Relaxed surfaces of Ta4GeC3 (P63/mmc)

Miller indices refer to the conventional cell with roughly a = 3.2 Å, c = 23.1 Å. A slab's termination, or an adsorbate's site, needn't be the most stable one. Unless it was free, the lattice is the bulk crystal's, which may come from another functional.

A (0001) slab with Ge beyond the crystal's formula (C6Ge3Ta8), relaxed in r2SCAN:
17
Lattice="3.1769 0 0 -1.5884 2.7513 0 0 0 37.9828" pbc="T T F"
Ge 0 1.834 7.187
Ta 0 0 9.46
C 1.588 0.917 10.631
Ta 0 1.834 11.9
C 0 0 13.221
Ta 1.588 0.917 14.551
C 0 1.834 15.8
Ta 0 0 16.972
Ge 1.588 0.917 18.991
Ta 0 0 21.01
C 0 1.834 22.182
Ta 1.588 0.917 23.432
C 0 0 24.762
Ta 0 1.834 26.083
C 1.588 0.917 27.352
Ta 0 0 28.523
Ge 0 1.834 30.795
